Relaxed structures: Fe(110) on GeO2(110) (rutile structure)

The metal film is strained to fit the substrate, and the learned potential PET-MAD placed it. DFT then relaxed the substrate's upper half and the film's two nearest planes, with the rest of the film rigid.

The interface (52 Fe, 24 Ge and 48 O atoms), relaxed in r2SCAN+rVV10:
124
Lattice="-6.2192 2.8686 0 -6.2192 -8.6059 0 0 0 27.199" pbc="T T F"
O -9.328 -5.738 5.5
O -9.328 -2.869 5.5
O -3.109 -2.87 5.5
O -3.109 -0.001 5.5
O -7.372 -7.172 6.583
O -11.286 -4.303 6.584
Ge -9.329 -4.304 6.576
O -7.372 -4.303 6.583
O -5.066 -4.303 6.584
Ge -3.109 -4.304 6.576
O -7.372 -1.435 6.583
O -5.066 -1.435 6.584
Ge -3.109 -1.435 6.576
O -1.152 -1.435 6.583
O -5.066 1.434 6.584
Ge -3.109 1.433 6.576
Ge -6.219 -5.738 6.833
Ge -6.219 -2.869 6.833
Ge -6.219 0 6.833
Ge 0 -0.001 6.833
O -9.329 -5.737 7.942
O -9.329 -2.869 7.942
O -3.11 -2.869 7.942
O -3.11 0 7.942
O -6.219 -5.737 8.643
O -6.219 -2.869 8.643
O -6.219 0 8.643
O 0 0 8.643
O -8.121 -7.172 9.843
Ge -6.219 -7.172 9.843
Ge -9.329 -5.737 9.843
O -10.537 -4.303 9.843
O -8.12 -4.303 9.843
Ge -6.219 -4.303 9.843
O -4.318 -4.303 9.843
Ge -9.329 -2.869 9.843
Ge -3.11 -2.869 9.843
O -8.12 -1.434 9.843
Ge -6.219 -1.434 9.843
O -4.318 -1.434 9.843
O -1.901 -1.434 9.843
Ge -3.11 0 9.843
Ge -6.219 1.434 9.843
O -4.318 1.434 9.843
O -6.224 -5.738 11.029
O -6.219 -2.862 11.008
O -0.002 -0.003 11.017
O -6.227 -0.01 11.054
O -9.314 -5.736 11.763
O -9.304 -2.862 11.8
O -3.068 -2.869 11.804
O -3.097 -0.008 11.808
Ge -6.212 -5.727 12.809
Ge -6.203 -0.02 12.846
Ge -9.311 -7.161 12.965
Ge -9.323 -4.305 12.967
O -4.998 -4.329 13.049
Ge -9.315 -1.438 12.987
Ge -3.094 -1.436 12.991
O -7.411 -7.125 13.126
O -11.233 -4.251 13.089
O -7.408 -4.33 13.097
O -5.001 1.376 13.098
O -1.186 -1.481 13.151
O -7.405 -1.407 13.231
O -4.994 -1.406 13.167
Ge -12.408 -5.742 13.672
Ge -6.177 -2.923 13.751
O -9.39 -5.731 14.18
O -9.343 -2.881 14.294
O -3.139 -2.869 14.281
O -3.025 0.023 14.319
Fe -4.638 -6.021 15.929
Fe -4.13 0.733 15.945
Fe -3.718 -3.807 16.01
Fe -8.43 -3.415 15.996
Fe -2.677 -1.683 15.983
Fe -5.146 -1.443 16.048
Fe -7.457 -1.19 15.977
Fe -1.692 0.524 15.951
Fe -6.993 -5.823 16.083
Fe -9.395 -5.641 16.065
Fe -11.796 -5.397 16.078
Fe -6.084 -3.627 16.122
Fe -6.491 1.02 16.093
Fe -3.392 -0.445 18.045
Fe -6.262 -7.063 18.072
Fe -8.648 -6.852 18.071
Fe -5.312 -4.869 18.079
Fe -7.717 -4.619 18.09
Fe -10.098 -4.392 18.069
Fe -4.357 -2.648 18.086
Fe -6.764 -2.401 18.098
Fe -9.151 -2.194 18.05
Fe -1.006 -0.658 18.091
Fe -5.781 -0.209 18.076
Fe -8.185 0.003 18.062
Fe -4.812 1.99 18.068
Fe -4.597 -6.068 20.125
Fe -6.989 -5.848 20.125
Fe -9.381 -5.627 20.125
Fe -11.773 -5.406 20.125
Fe -3.64 -3.862 20.125
Fe -6.032 -3.641 20.125
Fe -8.424 -3.42 20.125
Fe -2.683 -1.655 20.125
Fe -5.075 -1.434 20.125
Fe -7.467 -1.214 20.125
Fe -1.726 0.552 20.125
Fe -4.118 0.772 20.125
Fe -6.51 0.993 20.125
Fe -6.271 -7.061 22.143
Fe -8.663 -6.841 22.143
Fe -5.314 -4.855 22.143
Fe -7.706 -4.634 22.143
Fe -10.098 -4.413 22.143
Fe -4.357 -2.648 22.143
Fe -6.749 -2.427 22.143
Fe -9.141 -2.207 22.143
Fe -1.009 -0.662 22.143
Fe -3.401 -0.441 22.143
Fe -5.793 -0.221 22.143
Fe -8.185 0 22.143
Fe -4.836 1.986 22.143

The substrate's slab alone (24 Ge and 48 O atoms), relaxed in r2SCAN+rVV10:
72
Lattice="-6.2192 2.8686 0 -6.2192 -8.6059 0 0 0 27.199" pbc="T T F"
O -9.328 -5.738 5.5
O -9.328 -2.869 5.5
O -3.109 -2.87 5.5
O -3.109 -0.001 5.5
O -7.372 -7.172 6.583
O -11.286 -4.303 6.584
Ge -9.329 -4.304 6.576
O -7.372 -4.303 6.583
O -5.066 -4.303 6.584
Ge -3.109 -4.304 6.576
O -7.372 -1.435 6.583
O -5.066 -1.435 6.584
Ge -3.109 -1.435 6.576
O -1.152 -1.435 6.583
O -5.066 1.434 6.584
Ge -3.109 1.433 6.576
Ge -6.219 -5.738 6.833
Ge -6.219 -2.869 6.833
Ge -6.219 0 6.833
Ge 0 -0.001 6.833
O -9.329 -5.737 7.942
O -9.329 -2.869 7.942
O -3.11 -2.869 7.942
O -3.11 0 7.942
O -6.219 -5.737 8.643
O -6.219 -2.869 8.643
O -6.219 0 8.643
O 0 0 8.643
O -8.121 -7.172 9.843
Ge -6.219 -7.172 9.843
Ge -9.329 -5.737 9.843
O -10.537 -4.303 9.843
O -8.12 -4.303 9.843
Ge -6.219 -4.303 9.843
O -4.318 -4.303 9.843
Ge -9.329 -2.869 9.843
Ge -3.11 -2.869 9.843
O -8.12 -1.434 9.843
Ge -6.219 -1.434 9.843
O -4.318 -1.434 9.843
O -1.901 -1.434 9.843
Ge -3.11 0 9.843
Ge -6.219 1.434 9.843
O -4.318 1.434 9.843
O -6.219 -5.737 11.044
O -6.219 -2.869 11.044
O -6.219 0 11.044
O 0 0 11.044
O -9.329 -5.737 11.745
O -9.329 -2.869 11.745
O -3.11 -2.869 11.745
O -3.11 0 11.745
Ge -6.219 -5.738 12.852
Ge -6.219 -2.869 12.852
Ge -6.219 0 12.852
Ge 0 0 12.852
O -7.372 -7.172 13.103
O -11.286 -4.303 13.103
Ge -9.329 -4.304 13.11
O -7.372 -4.303 13.103
O -5.066 -4.303 13.103
Ge -3.109 -4.304 13.11
O -7.372 -1.435 13.103
O -5.066 -1.435 13.103
Ge -3.109 -1.435 13.11
O -1.152 -1.435 13.103
O -5.066 1.434 13.103
Ge -3.109 1.433 13.11
O -9.329 -5.738 14.186
O -9.329 -2.869 14.186
O -3.11 -2.869 14.186
O -3.11 -0.001 14.186

The strained film alone (52 Fe atoms), relaxed in r2SCAN+rVV10:
52
Lattice="-6.2192 2.8686 0 -6.2192 -8.6059 0 0 0 27.199" pbc="T T F"
Fe -5.811 -7.944 16.373
Fe -4.854 -5.738 16.373
Fe -7.246 -5.517 16.373
Fe -9.638 -5.296 16.373
Fe -3.898 -3.531 16.373
Fe -6.29 -3.311 16.373
Fe -8.682 -3.09 16.373
Fe -2.941 -1.325 16.373
Fe -5.333 -1.104 16.373
Fe -7.725 -0.883 16.373
Fe -1.984 0.882 16.373
Fe -4.376 1.103 16.373
Fe -6.768 1.323 16.373
Fe -6.527 -6.731 18.408
Fe -8.919 -6.51 18.408
Fe -5.57 -4.524 18.408
Fe -7.962 -4.304 18.408
Fe -10.354 -4.083 18.408
Fe -2.222 -2.538 18.408
Fe -4.614 -2.318 18.408
Fe -7.006 -2.097 18.408
Fe -9.398 -1.876 18.408
Fe -1.265 -0.332 18.408
Fe -3.657 -0.111 18.408
Fe -6.049 0.11 18.408
Fe -5.092 2.316 18.408
Fe -5.809 -7.944 20.46
Fe -4.852 -5.737 20.46
Fe -7.244 -5.517 20.46
Fe -9.636 -5.296 20.46
Fe -3.895 -3.531 20.46
Fe -6.287 -3.31 20.46
Fe -8.679 -3.089 20.46
Fe -2.938 -1.324 20.46
Fe -5.33 -1.104 20.46
Fe -7.722 -0.883 20.46
Fe -1.981 0.882 20.46
Fe -4.373 1.103 20.46
Fe -6.765 1.324 20.46
Fe -6.526 -6.73 22.478
Fe -8.918 -6.51 22.478
Fe -5.569 -4.524 22.478
Fe -7.961 -4.303 22.478
Fe -10.353 -4.082 22.478
Fe -2.221 -2.538 22.478
Fe -4.613 -2.317 22.478
Fe -7.005 -2.096 22.478
Fe -9.397 -1.876 22.478
Fe -1.264 -0.331 22.478
Fe -3.656 -0.111 22.478
Fe -6.048 0.11 22.478
Fe -5.091 2.317 22.478
